Relaxed structures: Pm-3m KMgF3(110) on Ima2 Sr2In2O5(100)

3 cells of KMgF3(110) on 2 of Sr2In2O5(100), with [1-10] along [001]; the film is strained by +4.2% and +2.3% in the plane and −1.8% along its normal. The learned potential PET-MAD placed the film on the substrate, for up to three pairs of terminations. DFT then relaxed up to 6 Å on each side of the interface, with the rest of the substrate held and the rest of the film rigid, and the same atoms of each slab alone.

The interface (63 F, 24 In, 21 K, 21 Mg, 60 O and 24 Sr atoms), relaxed in r2SCAN+rVV10:
213
Lattice="5.8194 0 0 0 12.1175 0 0 0 57.6" pbc="T T F"
O 2.901 3.75 7.023
O 2.901 9.808 7.023
In 2.843 5.621 7.358
In 2.843 11.68 7.358
O 2.644 0.558 9.041
O 2.644 6.617 9.041
O 5.486 2.569 9.234
O 5.486 8.628 9.234
Sr 3.045 2.961 9.417
Sr 3.045 9.02 9.417
Sr 0.003 0.275 9.713
Sr 0.003 6.334 9.713
O 1.442 4.578 11.044
O 1.442 10.637 11.044
O 4.338 4.659 11.056
O 4.338 10.718 11.056
In 5.775 3.071 11.245
In 5.775 9.13 11.245
In 2.863 0.038 11.388
In 2.863 6.096 11.388
O 1.397 1.531 11.593
O 1.397 7.59 11.593
O 4.327 1.492 11.674
O 4.327 7.551 11.674
Sr 2.935 3.174 13.01
Sr 0.026 5.915 13.01
Sr 2.935 9.232 13.01
Sr 0.026 11.973 13.01
O 5.522 3.508 13.504
O 2.612 5.58 13.504
O 5.522 9.567 13.504
O 2.612 11.639 13.504
In 3.099 0.377 15.275
O 5.189 0.711 15.275
O 2.279 2.318 15.275
In 0.189 2.652 15.275
In 3.099 6.436 15.275
O 5.189 6.77 15.275
O 2.279 8.377 15.275
In 0.189 8.711 15.275
O 5.522 3.508 17.046
O 2.612 5.58 17.046
O 5.522 9.567 17.046
O 2.612 11.639 17.046
Sr 2.935 3.174 17.54
Sr 0.026 5.915 17.54
Sr 2.935 9.232 17.54
Sr 0.026 11.973 17.54
O 4.338 1.479 18.971
O 1.429 1.55 18.971
O 4.338 7.538 18.971
O 1.429 7.609 18.971
In 2.86 0 19.238
In 5.77 3.029 19.238
In 2.86 6.059 19.238
In 5.77 9.088 19.238
O 1.429 4.509 19.505
O 4.338 4.579 19.505
O 1.429 10.568 19.505
O 4.338 10.638 19.505
Sr 0.026 0.144 20.936
Sr 2.935 2.885 20.936
Sr 0.026 6.203 20.936
Sr 2.935 8.944 20.936
O 2.612 0.479 21.43
O 5.522 2.551 21.43
O 2.612 6.537 21.43
O 5.522 8.61 21.43
In 0.189 3.407 23.201
O 2.279 3.741 23.201
O 5.189 5.347 23.201
In 3.099 5.682 23.201
In 0.189 9.465 23.201
O 2.279 9.8 23.201
O 5.189 11.406 23.201
In 3.099 11.74 23.201
O 2.612 0.479 24.973
O 5.522 2.551 24.973
O 2.612 6.537 24.973
O 5.522 8.61 24.973
Sr 0.046 0.185 25.442
Sr 2.961 2.832 25.48
Sr 5.815 6.272 25.468
Sr 2.861 8.845 25.477
O 1.433 4.503 26.42
O 4.456 10.727 26.695
O 1.454 10.394 27.043
In 2.847 11.909 27.039
In 5.647 9.046 27.127
In 0.083 3.159 27.284
In 2.722 5.99 27.274
O 1.257 7.526 27.278
O 4.171 7.513 27.26
O 1.312 1.295 27.413
O 4.302 1.642 27.515
O 4.388 4.598 28.07
Sr 5.642 11.631 28.948
In 2.745 1.803 28.996
O 1.49 3.538 29.001
Sr 2.719 8.988 29.024
Sr 5.673 6.7 29.282
O 5.328 9.239 29.292
O 2.984 11.811 29.266
O 2.462 6.505 29.464
In 3.088 4.653 30.04
O 3.477 2.611 30.725
Sr 5.79 3.173 30.688
F 0.441 0.836 31.131
O 4.707 5.258 31.27
F 1.822 9.244 31.506
F 1.585 4.826 31.738
K 2.93 11.53 31.965
K 3.031 7.078 32.59
F 0.245 7.256 32.8
Mg 0.385 9.182 32.847
Mg 0.055 5.321 32.866
F 0.025 11.089 32.867
Mg 0.115 0.905 33.036
F 0.1 2.89 33.063
K 3.005 3.192 33.118
F 4.377 0.975 34.129
F 4.543 9.077 34.077
F 1.657 0.924 34.158
F 4.457 5.16 34.241
F 1.494 5.166 34.33
F 1.629 9.17 34.298
Mg 3.052 0.988 35.615
Mg 3.028 5.149 35.639
F 3.072 7.137 35.628
K 0.161 7.169 35.621
Mg 3.121 9.143 35.55
K 0.16 11.059 35.647
K 0.128 3.139 35.671
F 3.033 3.061 35.661
F 3.114 11.131 35.684
F 1.584 1.036 36.963
F 4.537 1.061 36.959
F 1.612 5.098 37.029
F 4.513 5.09 36.994
F 1.638 9.133 37.009
F 4.567 9.123 36.95
Mg 0.152 1.051 38.374
F 0.152 3.071 38.374
K 3.062 3.071 38.374
Mg 0.152 5.09 38.374
F 0.152 7.11 38.374
K 3.062 7.11 38.374
Mg 0.152 9.129 38.374
F 0.152 11.149 38.374
K 3.062 11.149 38.374
F 1.607 1.051 39.745
F 4.517 1.051 39.745
F 1.607 5.09 39.745
F 4.517 5.09 39.745
F 1.607 9.129 39.745
F 4.517 9.129 39.745
Mg 3.062 1.051 41.115
K 0.152 3.071 41.115
F 3.062 3.071 41.115
Mg 3.062 5.09 41.115
K 0.152 7.11 41.115
F 3.062 7.11 41.115
Mg 3.062 9.129 41.115
K 0.152 11.149 41.115
F 3.062 11.149 41.115
F 1.607 1.051 42.486
F 4.517 1.051 42.486
F 1.607 5.09 42.486
F 4.517 5.09 42.486
F 1.607 9.129 42.486
F 4.517 9.129 42.486
Mg 0.152 1.051 43.857
F 0.152 3.071 43.857
K 3.062 3.071 43.857
Mg 0.152 5.09 43.857
F 0.152 7.11 43.857
K 3.062 7.11 43.857
Mg 0.152 9.129 43.857
F 0.152 11.149 43.857
K 3.062 11.149 43.857
F 1.607 1.051 45.228
F 4.517 1.051 45.228
F 1.607 5.09 45.228
F 4.517 5.09 45.228
F 1.607 9.129 45.228
F 4.517 9.129 45.228
Mg 3.049 1.052 46.623
K 0.105 3.07 46.584
F 3.075 3.071 46.618
Mg 3.049 5.091 46.623
K 0.105 7.109 46.584
F 3.075 7.11 46.618
Mg 3.049 9.13 46.623
K 0.105 11.149 46.584
F 3.075 11.149 46.618
F 1.501 1.051 47.845
F 1.501 5.09 47.845
F 1.501 9.13 47.845
F 4.372 1.052 48.154
F 4.372 5.091 48.154
F 4.372 9.131 48.154
Mg 0.202 1.052 49.265
F 5.758 3.073 49.347
Mg 0.202 5.091 49.265
F 5.758 7.112 49.347
Mg 0.202 9.131 49.265
F 5.758 11.151 49.347
K 2.873 3.074 49.554
K 2.873 7.113 49.554
K 2.873 11.152 49.554
F 1.57 1.053 50.54
F 1.57 5.093 50.54
F 1.57 9.132 50.54

The strained slab of Pm-3m KMgF3(110) alone (63 F, 21 K and 21 Mg atoms), relaxed in r2SCAN+rVV10:
105
Lattice="5.8194 0 0 0 12.1175 0 0 0 32" pbc="T T F"
F 1.464 0.94 6.59
F 1.465 4.979 6.591
F 1.463 9.018 6.59
K 2.753 2.96 7.544
K 2.753 6.999 7.539
K 2.756 11.037 7.534
Mg 0.085 0.94 7.847
F 5.655 2.96 7.781
Mg 0.085 4.979 7.846
F 5.654 6.999 7.78
Mg 0.084 9.018 7.847
F 5.654 11.038 7.781
F 4.237 0.941 8.927
F 4.236 4.979 8.926
F 4.234 9.018 8.924
F 1.358 0.94 9.292
F 1.357 4.979 9.293
F 1.357 9.017 9.293
Mg 2.937 0.94 10.477
K 0.004 2.959 10.529
F 2.958 2.959 10.484
Mg 2.937 4.979 10.478
K 0.002 6.998 10.529
F 2.958 6.999 10.485
Mg 2.937 9.018 10.477
K 0.006 11.038 10.53
F 2.958 11.038 10.484
F 4.446 0.94 11.816
F 4.446 4.979 11.815
F 4.446 9.018 11.815
F 1.541 0.94 11.93
F 1.541 4.979 11.93
F 1.541 9.019 11.93
Mg 0.043 0.94 13.254
F 0.043 2.959 13.254
K 2.953 2.959 13.254
Mg 0.043 4.979 13.254
F 0.043 6.999 13.254
K 2.953 6.999 13.254
Mg 0.043 9.018 13.254
F 0.043 11.038 13.254
K 2.953 11.038 13.254
F 1.498 0.94 14.624
F 4.407 0.94 14.624
F 1.498 4.979 14.624
F 4.407 4.979 14.624
F 1.498 9.018 14.624
F 4.407 9.018 14.624
Mg 2.953 0.94 15.995
K 0.043 2.959 15.995
F 2.953 2.959 15.995
Mg 2.953 4.979 15.995
K 0.043 6.999 15.995
F 2.953 6.999 15.995
Mg 2.953 9.018 15.995
K 0.043 11.038 15.995
F 2.953 11.038 15.995
F 1.498 0.94 17.366
F 4.407 0.94 17.366
F 1.498 4.979 17.366
F 4.407 4.979 17.366
F 1.498 9.018 17.366
F 4.407 9.018 17.366
Mg 0.043 0.94 18.736
F 0.043 2.959 18.736
K 2.953 2.959 18.736
Mg 0.043 4.979 18.736
F 0.043 6.999 18.736
K 2.953 6.999 18.736
Mg 0.043 9.018 18.736
F 0.043 11.038 18.736
K 2.953 11.038 18.736
F 1.498 0.94 20.107
F 4.407 0.94 20.107
F 1.498 4.979 20.107
F 4.407 4.979 20.107
F 1.498 9.018 20.107
F 4.407 9.018 20.107
Mg 2.939 0.94 21.503
F 2.966 2.96 21.497
K 5.815 2.959 21.464
Mg 2.939 4.979 21.503
F 2.966 6.999 21.497
K 5.815 6.998 21.464
Mg 2.939 9.019 21.503
F 2.966 11.038 21.497
K 5.815 11.037 21.464
F 1.391 0.94 22.725
F 1.391 4.979 22.725
F 1.391 9.018 22.725
F 4.263 0.941 23.033
F 4.263 4.98 23.033
F 4.263 9.019 23.033
Mg 0.093 0.941 24.144
Mg 0.093 4.98 24.144
Mg 0.093 9.019 24.144
F 5.649 2.961 24.226
F 5.649 7 24.226
F 5.649 11.04 24.226
K 2.764 2.963 24.433
K 2.764 7.002 24.433
K 2.764 11.041 24.433
F 1.461 0.942 25.419
F 1.461 4.981 25.419
F 1.461 9.02 25.419
